Relaxed structures from a DFT study of the reaction O-Zr(NMe2)3* + H2O → O-Zr(NMe2)2(OH)* + HNMe2 (co-reactant's ligand exchange; following O-H* + Zr(NMe2)4 → O-Zr(NMe2)3* + HNMe2; the grafted Zr is bonded to one O and one OH of the surface) on α-cristobalite SiO2(101) with 4.9 single silanols per nm²

They can include metastable forms and reference structures, such as a clean host or a free molecule. Learned potentials proposed many of the starting structures, and made any amorphous part.

A slab (C6H35N3O65Si32Zr), relaxed in r2SCAN+rVV10 with the first 40 atoms held:
142
Lattice="12.8567 0 0 -2.0524 12.6918 0 0 0 25" pbc="T T F"
H 7.08 2.814 6
H 3.353 5.987 6
H -0.375 9.16 6
H 8.755 12.333 6
H 1.73 0.184 6.474
H 10.859 3.357 6.474
H 7.132 6.53 6.474
H 3.405 9.703 6.474
O 5.86 1.102 7.332
O 2.133 4.275 7.332
O 11.262 7.448 7.332
O 7.535 10.621 7.332
Si 6.589 2.542 7.355
Si 2.862 5.715 7.355
Si -0.866 8.888 7.355
Si 8.264 12.061 7.355
Si 2.254 0.294 7.843
O 9.266 0.518 7.774
Si 11.383 3.467 7.843
O 5.539 3.691 7.774
Si 7.656 6.64 7.843
O 1.812 6.864 7.774
Si 3.929 9.813 7.843
O 10.942 10.037 7.774
O 0 2.816 7.898
O 9.129 5.989 7.898
O 5.402 9.162 7.898
O 1.675 12.335 7.898
Si 5.232 0.017 8.345
O 2.383 1.84 8.29
Si 1.505 3.19 8.345
O 11.512 5.013 8.29
Si 10.634 6.363 8.345
O 7.785 8.186 8.29
Si 6.907 9.536 8.345
O 4.058 11.358 8.29
O 7.806 2.577 8.414
O 4.078 5.75 8.414
O 0.351 8.923 8.414
O 9.48 12.096 8.414
Si 1.653 8.067 8.85
Si 9.109 1.721 8.851
O 10.406 2.679 8.863
Si 5.377 4.889 8.852
O 6.677 5.85 8.864
O 2.955 9.02 8.865
Si 10.78 11.237 8.854
O -0.776 12.193 8.863
O 5.232 0.68 9.813
O 1.523 3.845 9.814
O 10.656 7.004 9.825
O 6.894 10.174 9.832
O 5.193 4.29 10.34
O 1.479 7.488 10.35
O 10.577 10.659 10.349
O 8.953 1.141 10.354
O 0.082 2.175 11.238
O 9.157 5.373 11.237
O 1.744 11.692 11.201
Si 4.546 0.434 11.254
Si 0.858 3.598 11.258
Si 9.974 6.771 11.263
O 5.473 8.536 11.31
Si 6.259 9.951 11.295
O 3.539 1.637 11.617
O -0.175 4.801 11.577
O 8.974 7.995 11.592
O 5.246 11.152 11.675
Si 9.437 1.387 11.882
Si 5.654 4.495 11.878
Si 1.923 7.699 11.889
Si 11.085 10.868 11.876
O 7.131 3.897 12.142
O -0.304 10.25 12.092
O 10.895 0.78 12.185
O 9.536 2.958 12.23
O 5.779 6.072 12.214
O 3.399 7.112 12.193
O -1.654 12.434 12.242
O 5.746 0.469 12.346
O 2.037 9.264 12.287
Si 12.458 1.134 12.392
O 2.013 3.638 12.379
Si 8.67 4.312 12.369
O 11.125 6.769 12.4
Si 4.961 7.442 12.394
O 7.442 9.988 12.397
Si 1.229 10.693 12.387
Si -0.402 5.908 12.738
Si 8.757 9.112 12.745
Si 5.022 12.352 12.733
O 8.366 0.619 12.829
Si 3.309 2.747 12.794
O 4.603 3.737 12.833
O 0.865 6.912 12.826
O 10.037 10.092 12.844
O 8.896 4.979 13.84
O 1.552 11.351 13.79
O -0.116 1.798 13.85
O 5.223 8.033 13.902
H 2.62 9.248 14.046
H 0.811 1.778 14.148
O 2.937 2.083 14.2
H 9.802 4.932 14.176
O -0.742 5.18 14.153
H 6.153 8.095 14.169
O 8.377 8.386 14.156
O 4.672 11.777 14.237
H -0.315 4.335 14.336
H 8.796 7.541 14.351
H 6.197 1.638 14.476
H 3.619 1.556 14.794
H 5.373 11.459 14.814
H 3.881 8.944 14.867
O 3 9.352 14.934
H -0.41 11.835 15.127
H 5.421 2.954 15.347
C 5.78 1.92 15.441
Zr 2.559 11.559 15.607
N 4.689 1.031 15.839
H 6.596 1.934 16.177
H -1.095 10.617 16.218
C -0.463 11.516 16.168
N 0.864 11.262 16.704
H -0.976 12.303 16.742
H 3.753 2.62 16.886
C 4.082 1.585 17.056
N 3.958 10.964 17.055
H 3.532 8.906 17.189
H 6.674 0.253 17.344
H 5.258 9.305 17.349
H 3.221 0.992 17.359
C 4.233 9.643 17.579
H 5.872 11.715 17.595
C 4.799 11.938 17.725
H 4.797 1.605 17.891
C 0.78 10.858 18.093
H 0.181 9.943 18.206
H 1.774 10.675 18.5
H 4.146 9.631 18.677
H 0.295 11.635 18.705
H 4.614 11.955 18.81

A slab (C6H33N3O64Si32Zr), relaxed in r2SCAN+rVV10 with the first 40 atoms held:
139
Lattice="12.8567 0 0 -2.0524 12.6918 0 0 0 25" pbc="T T F"
H 7.08 2.814 6
H 3.353 5.987 6
H -0.375 9.16 6
H 8.755 12.333 6
H 1.73 0.184 6.474
H 10.859 3.357 6.474
H 7.132 6.53 6.474
H 3.405 9.703 6.474
O 5.86 1.102 7.332
O 2.133 4.275 7.332
O 11.262 7.448 7.332
O 7.535 10.621 7.332
Si 6.589 2.542 7.355
Si 2.862 5.715 7.355
Si -0.866 8.888 7.355
Si 8.264 12.061 7.355
Si 2.254 0.294 7.843
O 9.266 0.518 7.774
Si 11.383 3.467 7.843
O 5.539 3.691 7.774
Si 7.656 6.64 7.843
O 1.812 6.864 7.774
Si 3.929 9.813 7.843
O 10.942 10.037 7.774
O 0 2.816 7.898
O 9.129 5.989 7.898
O 5.402 9.162 7.898
O 1.675 12.335 7.898
Si 5.232 0.017 8.345
O 2.383 1.84 8.29
Si 1.505 3.19 8.345
O 11.512 5.013 8.29
Si 10.634 6.363 8.345
O 7.785 8.186 8.29
Si 6.907 9.536 8.345
O 4.058 11.358 8.29
O 7.806 2.577 8.414
O 4.078 5.75 8.414
O 0.351 8.923 8.414
O 9.48 12.096 8.414
Si 9.107 1.72 8.852
O 10.407 2.678 8.864
Si 5.377 4.889 8.852
O 6.678 5.847 8.864
Si 1.65 8.064 8.853
O 2.952 9.02 8.864
Si 10.784 11.239 8.856
O -0.776 12.199 8.862
O 5.218 0.678 9.818
O 1.514 3.873 9.798
O 10.651 7.006 9.824
O 6.904 10.175 9.828
O 5.198 4.283 10.342
O 1.458 7.475 10.345
O 8.939 1.146 10.355
O 10.629 10.672 10.363
O 0.066 2.22 11.227
Si 0.829 3.649 11.23
Si 4.556 0.473 11.274
O 9.139 5.408 11.26
Si 9.96 6.806 11.262
O 5.435 8.58 11.307
Si 6.236 9.987 11.284
O 1.732 11.744 11.291
O -0.208 4.846 11.549
O 3.54 1.683 11.626
O 8.973 8.042 11.575
O 5.243 11.218 11.602
Si 9.399 1.394 11.889
Si 5.651 4.539 11.876
Si 1.921 7.709 11.881
Si -1.763 10.913 11.901
O 10.872 0.809 12.186
O 9.508 2.971 12.224
O 7.116 3.932 12.187
O 5.776 6.115 12.17
O 3.385 7.084 12.15
O 2.043 9.275 12.224
O -0.302 10.315 12.212
O -1.667 12.49 12.243
O 2.003 3.723 12.333
O 5.746 0.536 12.374
Si 12.428 1.181 12.377
Si 8.663 4.335 12.382
O 11.108 6.811 12.404
Si 4.931 7.475 12.385
O 7.417 10.011 12.392
Si 1.265 10.678 12.437
Si -0.418 5.944 12.723
Si 8.743 9.154 12.734
O 8.338 0.636 12.845
Si 3.287 2.829 12.75
O 4.596 3.784 12.85
O 0.851 6.937 12.829
O 10.013 10.15 12.84
Si 5.004 12.323 12.766
O -0.15 1.877 13.829
O 8.915 4.979 13.863
O 5.145 8.022 13.896
O 1.639 11.283 13.873
H 0.793 1.93 14.07
H 9.843 4.993 14.142
O -0.757 5.179 14.126
O 8.416 8.414 14.15
O 2.812 2.212 14.161
H -0.405 4.287 14.231
H 6.046 8.257 14.153
O 4.66 11.682 14.186
H 6.598 2.084 14.312
H 8.756 7.521 14.27
H 3.282 1.568 14.768
H 3.757 9.287 15.273
Zr 2.924 11.979 15.269
C 6.773 2.203 15.381
H 7.76 2.655 15.52
H 7.411 0.315 15.671
H 6.024 2.888 15.773
H 0.328 11.673 15.825
H 1.533 0.516 15.982
N 6.673 0.897 16.063
N 3.65 0.657 16.189
C 3.44 9.286 16.319
H 2.615 8.567 16.417
C 0.33 12.624 16.363
N 3.038 10.616 16.748
H 2.732 2.437 16.859
H 4.49 2.468 16.867
H 4.288 8.915 16.91
C 3.628 1.83 17.043
H 0.145 12.414 17.424
C 6.919 1.01 17.508
H 7.87 1.514 17.711
H 6.941 0.013 17.946
H 6.12 1.579 17.978
H 3.617 1.549 18.106
C 2.59 10.662 18.119
H 1.718 10.013 18.285
H 2.315 11.681 18.399
H 3.382 10.323 18.802

A slab (C6H33N3O64Si32Zr), relaxed in r2SCAN+rVV10 with the first 40 atoms held:
139
Lattice="12.8567 0 0 -2.0524 12.6918 0 0 0 25" pbc="T T F"
H 7.08 2.814 6
H 3.353 5.987 6
H -0.375 9.16 6
H 8.755 12.333 6
H 1.73 0.184 6.474
H 10.859 3.357 6.474
H 7.132 6.53 6.474
H 3.405 9.703 6.474
O 5.86 1.102 7.332
O 2.133 4.275 7.332
O 11.262 7.448 7.332
O 7.535 10.621 7.332
Si 6.589 2.542 7.355
Si 2.862 5.715 7.355
Si -0.866 8.888 7.355
Si 8.264 12.061 7.355
Si 2.254 0.294 7.843
O 9.266 0.518 7.774
Si 11.383 3.467 7.843
O 5.539 3.691 7.774
Si 7.656 6.64 7.843
O 1.812 6.864 7.774
Si 3.929 9.813 7.843
O 10.942 10.037 7.774
O 0 2.816 7.898
O 9.129 5.989 7.898
O 5.402 9.162 7.898
O 1.675 12.335 7.898
Si 5.232 0.017 8.345
O 2.383 1.84 8.29
Si 1.505 3.19 8.345
O 11.512 5.013 8.29
Si 10.634 6.363 8.345
O 7.785 8.186 8.29
Si 6.907 9.536 8.345
O 4.058 11.358 8.29
O 7.806 2.577 8.414
O 4.078 5.75 8.414
O 0.351 8.923 8.414
O 9.48 12.096 8.414
Si 9.107 1.72 8.853
O 10.407 2.677 8.865
Si 5.378 4.892 8.853
O 6.68 5.849 8.863
Si 1.651 8.063 8.852
O 2.952 9.02 8.864
Si 10.779 11.238 8.853
O -0.776 12.193 8.864
O 5.229 0.682 9.815
O 1.524 3.828 9.824
O 10.659 7.002 9.825
O 6.912 10.186 9.825
O 1.47 7.459 10.339
O 10.568 10.662 10.347
O 8.939 1.144 10.357
O 5.198 4.319 10.352
O 9.198 5.342 11.241
O 5.477 8.511 11.239
O 1.726 11.71 11.207
Si 4.546 0.44 11.257
O 0.075 2.166 11.253
Si 0.859 3.586 11.268
Si 9.988 6.757 11.264
Si 6.261 9.926 11.273
O 3.552 1.649 11.638
O -0.164 4.797 11.592
O 8.969 7.965 11.596
O 5.232 11.115 11.656
Si 9.413 1.361 11.892
Si 5.666 4.532 11.889
Si 1.939 7.699 11.872
Si 11.077 10.856 11.874
O 7.137 3.918 12.149
O 3.41 7.089 12.147
O -0.313 10.23 12.073
O 10.878 0.755 12.175
O 2.063 9.268 12.199
O 9.514 2.926 12.27
O 5.796 6.1 12.258
Si 1.23 10.65 12.346
O -1.663 12.421 12.258
O 5.747 0.461 12.351
Si 12.436 1.117 12.393
O 2.007 3.62 12.4
Si 8.682 4.303 12.38
O 11.142 6.776 12.398
Si 4.955 7.471 12.375
O 7.431 9.954 12.39
Si -0.383 5.92 12.74
Si 8.752 9.088 12.744
Si 5.004 12.299 12.725
O 8.344 0.574 12.828
Si 3.332 2.77 12.803
O 4.613 3.768 12.84
O 0.882 6.924 12.827
O 10.027 10.075 12.836
O 8.912 4.988 13.844
O 5.194 8.159 13.838
O 1.512 11.3 13.771
O -0.165 1.782 13.859
H 6.111 8.144 14.147
H 0.755 1.782 14.166
O 3.004 2.122 14.234
H 9.821 4.951 14.173
O -0.723 5.201 14.163
O 8.395 8.364 14.162
O 4.629 11.669 14.205
H -0.309 4.349 14.337
H 8.758 7.484 14.309
H 6.343 1.572 14.445
H 4.931 10.773 14.405
H 3.725 1.686 14.828
H -0.356 12.49 15.125
C 6.023 1.859 15.443
H 5.793 2.932 15.402
Zr 2.417 11.706 15.511
N 4.847 1.101 15.875
H 3.595 8.186 15.896
H 1.974 8.897 15.866
H 6.872 1.732 16.129
H -1.284 11.333 16.084
C -0.5 12.102 16.136
C 2.929 8.897 16.403
N 3.497 10.234 16.435
H 5.517 9.63 16.634
N 0.74 11.558 16.66
H 1.17 0.23 16.763
H 4.092 2.762 16.952
C 4.341 1.704 17.113
C 4.771 10.287 17.112
H 5.172 11.305 17.105
H 2.731 8.519 17.417
H 3.445 1.187 17.453
H 5.089 1.666 17.917
H -0.197 10.198 17.976
C 0.562 10.994 17.978
H 4.691 9.967 18.161
H 1.5 10.576 18.343
H 0.225 11.755 18.699

A slab (C4H28N2O65Si32Zr), relaxed in r2SCAN+rVV10 with the first 40 atoms held:
132
Lattice="12.8567 0 0 -2.0524 12.6918 0 0 0 25" pbc="T T F"
H 7.08 2.814 6
H 3.353 5.987 6
H -0.375 9.16 6
H 8.755 12.333 6
H 1.73 0.184 6.474
H 10.859 3.357 6.474
H 7.132 6.53 6.474
H 3.405 9.703 6.474
O 5.86 1.102 7.332
O 2.133 4.275 7.332
O 11.262 7.448 7.332
O 7.535 10.621 7.332
Si 6.589 2.542 7.355
Si 2.862 5.715 7.355
Si -0.866 8.888 7.355
Si 8.264 12.061 7.355
Si 2.254 0.295 7.843
O 9.267 0.518 7.774
Si 11.383 3.467 7.843
O 5.539 3.691 7.774
Si 7.656 6.64 7.843
O 1.812 6.864 7.774
Si 3.929 9.813 7.843
O 10.941 10.037 7.774
O 0 2.816 7.898
O 9.129 5.989 7.898
O 5.402 9.162 7.898
O 1.675 12.335 7.898
Si 5.232 0.017 8.345
O 2.383 1.84 8.29
Si 1.505 3.19 8.345
O 11.512 5.013 8.29
Si 10.634 6.363 8.345
O 7.785 8.186 8.29
Si 6.907 9.536 8.345
O 4.058 11.358 8.29
O 7.806 2.577 8.414
O 4.078 5.75 8.414
O 0.351 8.923 8.414
O 9.481 12.096 8.414
Si 9.108 1.72 8.853
O 10.407 2.677 8.864
Si 5.379 4.893 8.851
O 6.68 5.85 8.863
Si 1.651 8.063 8.851
O 2.951 9.022 8.863
Si 10.779 11.237 8.852
O -0.775 12.192 8.864
O 5.219 0.662 9.826
O 1.522 3.834 9.821
O 10.661 7.011 9.82
O 6.921 10.193 9.82
O 5.205 4.316 10.35
O 1.474 7.45 10.335
O 10.565 10.66 10.345
O 8.938 1.146 10.358
O 9.206 5.354 11.235
O 5.457 8.542 11.227
Si 4.558 0.455 11.285
O 0.091 2.171 11.261
Si 0.86 3.598 11.268
Si 9.991 6.771 11.261
Si 6.257 9.947 11.264
O 1.721 11.735 11.296
O 3.575 1.681 11.647
O -0.17 4.802 11.594
O 8.968 7.975 11.593
O 5.244 11.153 11.63
Si 9.423 1.37 11.889
Si 5.683 4.552 11.879
Si 1.946 7.695 11.866
Si 11.075 10.854 11.872
O 7.15 3.933 12.147
O 3.417 7.087 12.144
O -0.32 10.215 12.066
O 10.887 0.759 12.164
O 5.817 6.125 12.221
O 2.067 9.265 12.182
O -1.655 12.419 12.25
O 9.529 2.937 12.257
O 5.767 0.492 12.37
Si 12.445 1.115 12.392
O 2.015 3.65 12.394
Si 8.697 4.314 12.375
O 11.147 6.793 12.392
Si 4.961 7.485 12.359
O 7.421 9.962 12.387
Si 1.216 10.629 12.386
Si -0.384 5.931 12.738
Si 8.743 9.097 12.74
Si 5.021 12.317 12.725
O 8.358 0.595 12.84
Si 3.346 2.815 12.795
O 4.628 3.806 12.844
O 0.89 6.923 12.825
O 10.018 10.085 12.835
O 8.932 4.994 13.84
O 5.209 8.163 13.824
O -0.166 1.773 13.862
O 1.454 11.187 13.856
H 6.127 8.143 14.131
H 0.75 1.774 14.177
O 3.013 2.186 14.238
H 9.843 4.96 14.165
O -0.736 5.222 14.164
O 8.378 8.373 14.156
O 4.67 11.642 14.189
H 8.763 7.506 14.321
H 4.976 10.739 14.35
H -0.293 4.392 14.37
H 3.742 1.759 14.766
H 5.773 1.288 15.253
H 2.007 0.203 15.494
O 4.939 0.897 15.523
Zr 2.46 11.604 15.536
H 3.395 8.079 15.662
H 1.861 8.95 15.812
C 2.852 8.815 16.267
N 3.563 10.083 16.332
H 5.503 9.24 16.371
H -1.135 11.823 16.376
C -0.22 12.426 16.468
C 4.877 9.962 16.918
H 5.39 10.926 16.916
N 0.915 11.61 16.855
H 1.639 0.538 17.192
H 2.687 8.39 17.267
H 4.825 9.614 17.959
H -0.177 10.265 18.065
C 0.698 10.931 18.111
H 1.57 10.332 18.375
H 0.518 11.646 18.926

A slab (C4H28N2O65Si32Zr), relaxed in r2SCAN+rVV10 with the first 40 atoms held:
132
Lattice="12.8567 0 0 -2.0524 12.6918 0 0 0 25" pbc="T T F"
H 7.08 2.814 6
H 3.353 5.987 6
H -0.375 9.16 6
H 8.755 12.333 6
H 1.73 0.184 6.474
H 10.859 3.357 6.474
H 7.132 6.53 6.474
H 3.405 9.703 6.474
O 5.86 1.102 7.332
O 2.133 4.275 7.332
O 11.262 7.448 7.332
O 7.535 10.621 7.332
Si 6.589 2.542 7.355
Si 2.862 5.715 7.355
Si -0.866 8.888 7.355
Si 8.264 12.061 7.355
Si 2.254 0.295 7.843
O 9.267 0.518 7.774
Si 11.383 3.467 7.843
O 5.539 3.691 7.774
Si 7.656 6.64 7.843
O 1.812 6.864 7.774
Si 3.929 9.813 7.843
O 10.941 10.037 7.774
O 0 2.816 7.898
O 9.129 5.989 7.898
O 5.402 9.162 7.898
O 1.675 12.335 7.898
Si 5.232 0.017 8.345
O 2.383 1.84 8.29
Si 1.505 3.19 8.345
O 11.512 5.013 8.29
Si 10.634 6.363 8.345
O 7.785 8.186 8.29
Si 6.907 9.536 8.345
O 4.058 11.358 8.29
O 7.806 2.577 8.414
O 4.078 5.75 8.414
O 0.351 8.923 8.414
O 9.481 12.096 8.414
Si 9.108 1.721 8.851
O 10.407 2.679 8.864
Si 5.378 4.891 8.853
O 6.679 5.849 8.863
Si 1.651 8.063 8.851
O 2.952 9.021 8.863
Si 10.78 11.238 8.852
O -0.776 12.194 8.864
O 5.229 0.687 9.812
O 1.522 3.839 9.818
O 10.658 7.007 9.822
O 6.903 10.172 9.832
O 5.197 4.308 10.349
O 1.468 7.461 10.338
O 10.58 10.66 10.347
O 8.949 1.145 10.356
O 9.167 5.373 11.236
O 1.725 11.722 11.21
Si 4.541 0.456 11.252
O 0.072 2.187 11.253
Si 0.854 3.608 11.262
Si 9.974 6.777 11.258
O 5.458 8.539 11.298
Si 6.256 9.944 11.289
O 3.541 1.662 11.623
O -0.171 4.818 11.581
O 8.969 7.999 11.582
O 5.248 11.158 11.651
Si 9.425 1.386 11.887
Si 5.659 4.528 11.887
Si 1.931 7.703 11.872
Si 11.081 10.87 11.875
O -0.309 10.249 12.099
O 10.884 0.78 12.193
O 9.524 2.956 12.241
O 7.131 3.92 12.155
O 5.784 6.099 12.238
O 3.395 7.083 12.156
O 2.062 9.274 12.192
O -1.658 12.438 12.24
O 5.739 0.487 12.348
Si 1.239 10.659 12.348
Si 12.447 1.136 12.396
O 2.006 3.648 12.389
Si 8.674 4.322 12.374
O 11.124 6.786 12.398
Si 4.939 7.463 12.403
O 7.43 9.977 12.403
Si -0.398 5.934 12.734
Si 8.754 9.108 12.743
Si 5.009 12.345 12.715
O 8.35 0.616 12.831
Si 3.316 2.778 12.794
O 4.608 3.762 12.844
O 0.864 6.942 12.825
O 10.027 10.099 12.838
O 8.913 4.996 13.84
O 1.548 11.308 13.773
O -0.129 1.789 13.861
O 5.157 8.084 13.894
H 0.802 1.803 14.141
O 2.954 2.115 14.21
H 9.825 4.959 14.162
O -0.74 5.209 14.154
H 6.077 8.116 14.19
O 8.412 8.373 14.157
O 4.611 11.746 14.198
H -0.306 4.369 14.34
H 8.782 7.495 14.302
H 6.278 1.568 14.601
H 5.172 11.112 14.658
H 3.64 1.627 14.81
H -0.365 12.181 15.304
H 5.594 2.901 15.516
Zr 2.487 11.618 15.506
C 5.865 1.838 15.57
N 4.685 1.032 15.898
H -1.097 10.8 16.134
H 6.655 1.737 16.325
C -0.42 11.656 16.262
O 3.766 10.422 16.408
H 3.972 9.488 16.451
N 0.897 11.228 16.702
H 3.833 2.637 16.981
H -0.881 12.339 16.99
C 4.077 1.575 17.117
H 3.16 1.041 17.362
H 0.178 9.678 17.939
H 4.757 1.502 17.977
C 0.844 10.551 17.979
H 1.838 10.215 18.272
H 0.459 11.216 18.766

A slab (C4H28N2O65Si32Zr), relaxed in r2SCAN+rVV10 with the first 40 atoms held:
132
Lattice="12.8567 0 0 -2.0524 12.6918 0 0 0 25" pbc="T T F"
H 7.08 2.814 6
H 3.353 5.987 6
H -0.375 9.16 6
H 8.755 12.333 6
H 1.73 0.184 6.474
H 10.859 3.357 6.474
H 7.132 6.53 6.474
H 3.405 9.703 6.474
O 5.86 1.102 7.332
O 2.133 4.275 7.332
O 11.262 7.448 7.332
O 7.535 10.621 7.332
Si 6.589 2.542 7.355
Si 2.862 5.715 7.355
Si -0.866 8.888 7.355
Si 8.264 12.061 7.355
Si 2.254 0.295 7.843
O 9.267 0.518 7.774
Si 11.383 3.467 7.843
O 5.539 3.691 7.774
Si 7.656 6.64 7.843
O 1.812 6.864 7.774
Si 3.929 9.813 7.843
O 10.941 10.037 7.774
O 0 2.816 7.898
O 9.129 5.989 7.898
O 5.402 9.162 7.898
O 1.675 12.335 7.898
Si 5.232 0.017 8.345
O 2.383 1.84 8.29
Si 1.505 3.19 8.345
O 11.512 5.013 8.29
Si 10.634 6.363 8.345
O 7.785 8.186 8.29
Si 6.907 9.536 8.345
O 4.058 11.358 8.29
O 7.806 2.577 8.414
O 4.078 5.75 8.414
O 0.351 8.923 8.414
O 9.481 12.096 8.414
Si 9.107 1.719 8.853
O 10.407 2.677 8.864
Si 5.379 4.893 8.851
O 6.68 5.85 8.863
Si 1.651 8.063 8.851
O 2.951 9.021 8.863
Si 10.778 11.237 8.852
O -0.775 12.192 8.864
O 5.22 0.661 9.826
O 1.523 3.832 9.822
O 10.662 7.011 9.821
O 6.921 10.193 9.82
O 5.205 4.317 10.35
O 1.473 7.452 10.336
O 10.562 10.66 10.345
O 8.937 1.146 10.358
O 9.212 5.347 11.234
O 5.461 8.536 11.222
Si 4.56 0.45 11.285
O 0.093 2.165 11.259
Si 0.862 3.592 11.269
Si 9.993 6.766 11.261
Si 6.259 9.943 11.263
O 1.725 11.729 11.293
O 3.576 1.675 11.649
O -0.168 4.796 11.595
O 8.968 7.967 11.595
O 5.243 11.145 11.632
Si 9.422 1.365 11.89
Si 5.684 4.55 11.879
Si 1.946 7.693 11.867
Si 11.075 10.85 11.871
O 7.151 3.932 12.144
O 3.419 7.086 12.143
O -0.319 10.211 12.058
O 10.887 0.755 12.161
O 5.818 6.123 12.225
O 2.066 9.262 12.19
O 9.528 2.931 12.263
O -1.655 12.414 12.253
O 5.769 0.487 12.37
Si 12.445 1.111 12.391
O 2.017 3.643 12.395
Si 8.698 4.31 12.375
O 11.15 6.789 12.392
Si 4.963 7.483 12.357
O 7.423 9.957 12.386
Si 1.215 10.628 12.384
Si -0.382 5.925 12.739
Si 8.744 9.091 12.741
Si 5.021 12.31 12.727
O 8.359 0.587 12.841
Si 3.348 2.81 12.796
O 4.63 3.802 12.843
O 0.893 6.917 12.825
O 10.02 10.078 12.834
O 8.931 4.995 13.838
O 5.21 8.167 13.82
O -0.169 1.772 13.86
O 1.445 11.193 13.852
H 6.128 8.149 14.126
H 0.746 1.769 14.178
O 3.019 2.184 14.241
H 9.841 4.962 14.165
O -0.734 5.216 14.164
O 8.379 8.368 14.157
O 4.669 11.634 14.191
H 8.749 7.491 14.312
H 4.963 10.725 14.343
H -0.3 4.381 14.364
H 3.748 1.754 14.767
H 5.776 1.276 15.276
H 2.032 0.256 15.534
O 4.937 0.884 15.53
Zr 2.451 11.593 15.537
H 3.355 8.06 15.609
H 1.83 8.947 15.762
C 2.816 8.794 16.221
N 3.542 10.052 16.31
H 5.468 9.18 16.366
H -1.137 11.854 16.352
C -0.216 12.44 16.483
C 4.847 9.907 16.91
H 5.376 10.864 16.921
N 0.903 11.594 16.853
H 1.642 0.522 17.238
H 2.64 8.355 17.213
H 4.777 9.553 17.947
H -0.215 10.212 17.994
C 0.661 10.873 18.08
H 1.526 10.263 18.34
H 0.467 11.56 18.915

A slab (C4H28N2O65Si32Zr), relaxed in r2SCAN+rVV10 with the first 40 atoms held:
132
Lattice="12.8567 0 0 -2.0524 12.6918 0 0 0 25" pbc="T T F"
H 7.08 2.814 6
H 3.353 5.987 6
H -0.375 9.16 6
H 8.755 12.333 6
H 1.73 0.184 6.474
H 10.859 3.357 6.474
H 7.132 6.53 6.474
H 3.405 9.703 6.474
O 5.86 1.102 7.332
O 2.133 4.275 7.332
O 11.262 7.448 7.332
O 7.535 10.621 7.332
Si 6.589 2.542 7.355
Si 2.862 5.715 7.355
Si -0.866 8.888 7.355
Si 8.264 12.061 7.355
Si 2.254 0.294 7.843
O 9.266 0.518 7.774
Si 11.383 3.467 7.843
O 5.539 3.691 7.774
Si 7.656 6.64 7.843
O 1.812 6.864 7.774
Si 3.929 9.813 7.843
O 10.942 10.037 7.774
O 0 2.816 7.898
O 9.129 5.989 7.898
O 5.402 9.162 7.898
O 1.675 12.335 7.898
Si 5.232 0.017 8.345
O 2.383 1.84 8.29
Si 1.505 3.19 8.345
O 11.512 5.013 8.29
Si 10.634 6.363 8.345
O 7.785 8.186 8.29
Si 6.907 9.536 8.345
O 4.058 11.358 8.29
O 7.806 2.577 8.414
O 4.078 5.75 8.414
O 0.351 8.923 8.414
O 9.48 12.096 8.414
Si 9.108 1.721 8.849
Si 1.649 8.062 8.85
Si 10.779 11.238 8.848
O 10.407 2.678 8.864
Si 5.376 4.891 8.855
O 6.679 5.847 8.863
O 2.951 9.02 8.865
O -0.774 12.192 8.864
O 5.257 0.677 9.817
O 1.546 3.833 9.823
O 10.637 7.004 9.827
O 6.914 10.152 9.839
O 8.948 1.134 10.348
O 1.447 7.463 10.335
O 10.569 10.663 10.341
O 5.182 4.316 10.351
O 0.099 2.169 11.23
O 1.79 11.68 11.21
Si 4.586 0.424 11.257
Si 0.888 3.585 11.269
O 9.196 5.378 11.289
Si 9.997 6.785 11.291
O 5.48 8.523 11.342
Si 6.294 9.918 11.306
O 3.569 1.614 11.628
O -0.131 4.79 11.606
O 9.001 8.005 11.648
O 5.285 11.142 11.653
Si 9.456 1.38 11.867
Si 5.682 4.512 11.881
Si 1.954 7.665 11.858
Si -1.749 10.87 11.852
O -0.284 10.218 12.019
O 10.914 0.752 12.141
O 7.15 3.873 12.085
O 3.417 7.03 12.079
O 9.562 2.946 12.216
O 2.099 9.236 12.21
O -1.601 12.436 12.221
O 5.807 6.073 12.27
Si 1.253 10.611 12.312
O 5.771 0.458 12.369
Si 12.471 1.116 12.367
O 2.036 3.587 12.407
Si 8.679 4.293 12.38
O 11.182 6.781 12.391
Si 4.946 7.43 12.426
O 7.466 9.967 12.415
Si 5.063 12.337 12.706
O 8.39 0.616 12.828
Si 3.362 2.738 12.788
O 4.644 3.725 12.841
Si -0.363 5.913 12.753
O 0.908 6.914 12.839
Si 8.808 9.133 12.802
O 10.078 10.13 12.85
O -0.14 1.775 13.837
O 1.489 11.253 13.765
O 8.801 4.887 13.882
O 5.199 7.966 13.927
H 0.773 1.738 14.16
O 3.03 2.062 14.217
H 9.684 5.103 14.206
O -0.684 5.195 14.177
O 4.705 11.71 14.195
H -0.361 4.296 14.299
O 8.662 8.497 14.28
H 7.872 7.973 14.449
H 4.658 8.627 14.406
H 5.242 10.992 14.562
H 3.671 1.47 14.689
H 6.581 1.276 15.058
Zr 2.613 11.332 15.377
H -0.435 10.279 15.51
H 5.534 2.6 15.572
O 3.978 9.792 15.646
C 5.895 1.597 15.838
N 4.776 0.667 15.992
H 3.823 9.13 16.324
C -0.111 10.167 16.545
N 1.249 10.642 16.701
H 6.466 1.695 16.771
H -0.197 9.107 16.819
H 3.567 2.178 16.858
C 3.912 1.158 17.071
H 3.035 0.521 17.184
H -0.803 10.731 17.185
H 4.447 1.191 18.032
C 1.734 10.518 18.06
H 2.763 10.892 18.148
H 1.732 9.473 18.403
H 1.124 11.101 18.763
